Relaxed structures: P-3m1 Sb2Te(0001) on F-43m ZnTe(111)B

4 cells of Sb2Te(0001) on 4 of ZnTe(111)B, with [2-1-10] along [10-1]; the film is strained by −0.3% and −0.3% in the plane and +0.7% along its normal. The learned potential PET-MAD placed the film on the substrate, for up to three pairs of terminations. DFT then relaxed up to 6 Å on each side of the interface, with the rest of the substrate held and the rest of the film rigid, and the same atoms of each slab alone.

The interface (24 Sb, 40 Te and 28 Zn atoms), relaxed in r2SCAN+rVV10:
92
Lattice="8.606 0 0 -4.303 7.453 0 0 0 57.6" pbc="T T F"
Te 6.228 3.832 7.203
Zn 6.445 3.729 9.593
Zn 2.162 3.821 10.835
Zn 0.097 7.396 10.829
Zn 4.229 7.4 10.84
Te 2.164 1.238 11.057
Te 6.462 1.397 11.068
Te -0.132 4.882 11.061
Te 4.439 4.893 11.1
Zn 2.154 1.243 13.788
Zn 6.456 1.25 13.762
Zn -0.005 4.965 13.757
Zn 4.31 4.966 13.774
Te 0 2.484 14.61
Te 4.303 2.484 14.61
Te -2.151 6.211 14.61
Te 2.152 6.211 14.61
Zn 0 2.484 17.245
Zn 4.303 2.484 17.245
Zn -2.151 6.211 17.245
Zn 2.152 6.211 17.245
Te 0 0 18.123
Te 4.303 0 18.123
Te -2.151 3.726 18.123
Te 2.151 3.726 18.123
Zn 0 0 20.758
Zn 4.303 0 20.758
Zn -2.151 3.726 20.758
Zn 2.151 3.726 20.758
Te 2.152 1.242 21.636
Te 6.455 1.242 21.636
Te 0 4.969 21.636
Te 4.303 4.969 21.636
Zn 2.152 1.242 24.271
Zn 6.455 1.242 24.271
Zn 0 4.969 24.271
Zn 4.303 4.969 24.271
Te 0 2.484 25.15
Te 4.303 2.484 25.15
Te -2.151 6.211 25.15
Te 2.152 6.211 25.15
Zn 0.002 2.457 27.787
Zn 4.299 2.484 27.782
Zn -2.169 6.217 27.786
Zn 2.172 6.216 27.787
Te -4.299 7.446 28.639
Te -2.132 3.729 28.656
Te 2.135 3.731 28.666
Te 0.004 7.43 28.654
Zn 4.312 0.527 31.215
Zn 2.631 3.44 31.228
Zn 5.996 3.442 31.217
Zn -4.285 7.432 31.262
Te 6.527 1.191 32.332
Te 2.108 1.188 32.352
Te 4.319 5.018 32.352
Sb 0.03 2.531 35.209
Sb 4.321 2.458 35.249
Sb -2.069 6.146 35.202
Sb 2.11 6.135 35.208
Sb -4.279 7.421 36.612
Sb 2.174 3.696 36.788
Sb 6.468 3.694 36.774
Sb 0.019 7.432 36.773
Sb 2.097 1.25 39.113
Sb 6.398 1.257 39.124
Sb -0.049 4.979 39.12
Sb 4.254 4.986 39.112
Sb -0.057 2.499 40.643
Sb 4.246 2.499 40.643
Sb -2.208 6.226 40.643
Sb 2.095 6.226 40.643
Te 4.246 0.015 43.222
Te 8.549 0.015 43.222
Te 2.095 3.741 43.222
Te 6.398 3.741 43.222
Sb 2.095 1.257 44.92
Sb 6.398 1.257 44.92
Sb -0.057 4.983 44.92
Sb 4.246 4.983 44.92
Te -0.056 2.501 46.846
Te 4.247 2.501 46.846
Te -2.208 6.227 46.846
Te 2.095 6.227 46.846
Sb 4.251 0.019 48.815
Sb 8.554 0.019 48.815
Sb 2.099 3.746 48.815
Sb 6.402 3.746 48.815
Te 2.095 1.258 50.499
Te 6.398 1.258 50.499
Te -0.057 4.984 50.499
Te 4.247 4.984 50.499

The strained slab of P-3m1 Sb2Te(0001) alone (24 Sb and 12 Te atoms), relaxed in r2SCAN+rVV10:
36
Lattice="8.606 0 0 -4.303 7.453 0 0 0 28.8" pbc="T T F"
Sb 0.05 2.43 6.743
Sb 4.353 2.43 6.743
Sb -2.102 6.157 6.743
Sb 2.201 6.157 6.743
Sb -2.104 3.674 8.271
Sb 2.199 3.674 8.271
Sb -4.256 7.401 8.271
Sb 0.047 7.4 8.271
Sb 2.154 1.214 10.624
Sb 6.457 1.214 10.624
Sb 0.003 4.94 10.624
Sb 4.306 4.94 10.624
Sb -0.001 2.458 12.146
Sb 4.302 2.458 12.146
Sb -2.152 6.185 12.146
Sb 2.151 6.185 12.146
Te 2.151 3.7 14.725
Te 6.454 3.7 14.725
Te -0.001 7.427 14.725
Te 4.302 7.427 14.725
Sb 2.151 1.216 16.424
Sb 6.454 1.216 16.424
Sb -0.001 4.942 16.424
Sb 4.302 4.942 16.424
Te 0 2.46 18.35
Te 4.303 2.46 18.35
Te -2.152 6.186 18.35
Te 2.151 6.186 18.35
Sb 2.156 3.705 20.318
Sb 6.459 3.705 20.318
Sb 0.004 7.431 20.318
Sb 4.307 7.431 20.318
Te 2.151 1.217 22.002
Te 6.454 1.217 22.002
Te 0 4.943 22.002
Te 4.303 4.943 22.002

The interface (24 Sb, 40 Te and 28 Zn atoms), relaxed in r2SCAN+rVV10:
92
Lattice="8.606 0 0 -4.303 7.453 0 0 0 57.6" pbc="T T F"
Te 6.228 3.832 7.067
Zn 6.445 3.729 9.457
Zn 2.162 3.821 10.699
Zn 0.097 7.396 10.693
Zn 4.229 7.4 10.704
Te 2.164 1.238 10.921
Te 6.462 1.397 10.931
Te -0.132 4.882 10.924
Te 4.439 4.893 10.963
Zn 6.456 1.25 13.626
Zn -0.005 4.965 13.621
Zn 4.31 4.966 13.638
Zn 2.154 1.243 13.652
Te 0 2.484 14.473
Te 4.303 2.484 14.473
Te -2.151 6.211 14.473
Te 2.152 6.211 14.473
Zn 0 2.484 17.108
Zn 4.303 2.484 17.108
Zn -2.151 6.211 17.108
Zn 2.152 6.211 17.108
Te 0 0 17.987
Te 4.303 0 17.987
Te -2.151 3.726 17.987
Te 2.151 3.726 17.987
Zn 0 0 20.622
Zn 4.303 0 20.622
Zn -2.151 3.726 20.622
Zn 2.151 3.726 20.622
Te 2.152 1.242 21.5
Te 6.455 1.242 21.5
Te 0 4.969 21.5
Te 4.303 4.969 21.5
Zn 2.152 1.242 24.135
Zn 6.455 1.242 24.135
Zn 0 4.969 24.135
Zn 4.303 4.969 24.135
Te 0 2.484 25.014
Te 4.303 2.484 25.014
Te -2.151 6.211 25.014
Te 2.152 6.211 25.014
Zn 4.302 2.488 27.645
Zn -0.001 2.463 27.651
Zn -2.173 6.227 27.651
Zn 2.172 6.229 27.652
Te 0.002 0.003 28.509
Te -2.134 3.739 28.521
Te 2.136 3.74 28.522
Te 0.001 7.437 28.524
Zn 0.007 0.006 31.135
Zn 4.305 0.586 31.077
Zn 2.659 3.445 31.073
Zn 5.955 3.444 31.074
Te 2.101 1.22 32.224
Te 6.516 1.216 32.216
Te 4.309 5.039 32.224
Te 0.027 2.536 35.335
Te 4.329 2.504 35.346
Te -2.1 6.217 35.327
Te 2.153 6.214 35.336
Sb 0 0.037 37.01
Sb 4.304 0.034 37.016
Sb -2.147 3.765 37.014
Sb 2.155 3.761 37.025
Te 2.165 1.256 38.984
Te 6.487 1.258 38.979
Te 0.023 4.99 38.997
Te 4.327 5.003 38.983
Sb 0.011 2.512 40.949
Sb 4.314 2.512 40.949
Sb -2.14 6.239 40.949
Sb 2.163 6.239 40.949
Te 0.011 0.028 42.647
Te 4.314 0.028 42.647
Te -2.14 3.755 42.647
Te 2.163 3.755 42.647
Sb 2.163 1.271 45.226
Sb 6.466 1.271 45.226
Sb 0.011 4.997 45.226
Sb 4.314 4.997 45.226
Sb 0.015 2.515 46.744
Sb 4.318 2.515 46.744
Sb -2.137 6.241 46.744
Sb 2.166 6.241 46.744
Sb 0.016 0.031 49.062
Sb 4.319 0.031 49.062
Sb -2.136 3.758 49.062
Sb 2.167 3.758 49.062
Sb 2.166 1.272 50.58
Sb 6.469 1.272 50.58
Sb 0.014 4.999 50.58
Sb 4.317 4.999 50.58

The strained slab of P-3m1 Sb2Te(0001) alone (24 Sb and 12 Te atoms), relaxed in r2SCAN+rVV10:
36
Lattice="8.606 0 0 -4.303 7.453 0 0 0 28.8" pbc="T T F"
Te 0.035 2.502 6.767
Te 4.338 2.502 6.767
Te -2.116 6.228 6.767
Te 2.187 6.228 6.767
Sb 0.006 0.035 8.443
Sb 4.309 0.035 8.443
Sb -2.146 3.761 8.443
Sb 2.157 3.761 8.443
Te 2.185 1.26 10.413
Te 6.488 1.26 10.413
Te 0.034 4.986 10.413
Te 4.337 4.986 10.413
Sb 0.019 2.509 12.374
Sb 4.322 2.509 12.374
Sb -2.132 6.235 12.374
Sb 2.171 6.235 12.374
Te 0.019 0.025 14.072
Te 4.322 0.025 14.072
Te -2.132 3.751 14.072
Te 2.171 3.751 14.072
Sb 2.171 1.267 16.651
Sb 6.474 1.267 16.651
Sb 0.019 4.994 16.651
Sb 4.322 4.994 16.651
Sb 0.023 2.511 18.169
Sb 4.326 2.511 18.169
Sb -2.129 6.238 18.169
Sb 2.174 6.238 18.169
Sb 0.024 0.028 20.488
Sb 4.327 0.028 20.488
Sb -2.128 3.754 20.488
Sb 2.175 3.754 20.488
Sb 2.173 1.269 22.005
Sb 6.476 1.269 22.005
Sb 0.022 4.995 22.005
Sb 4.325 4.995 22.005
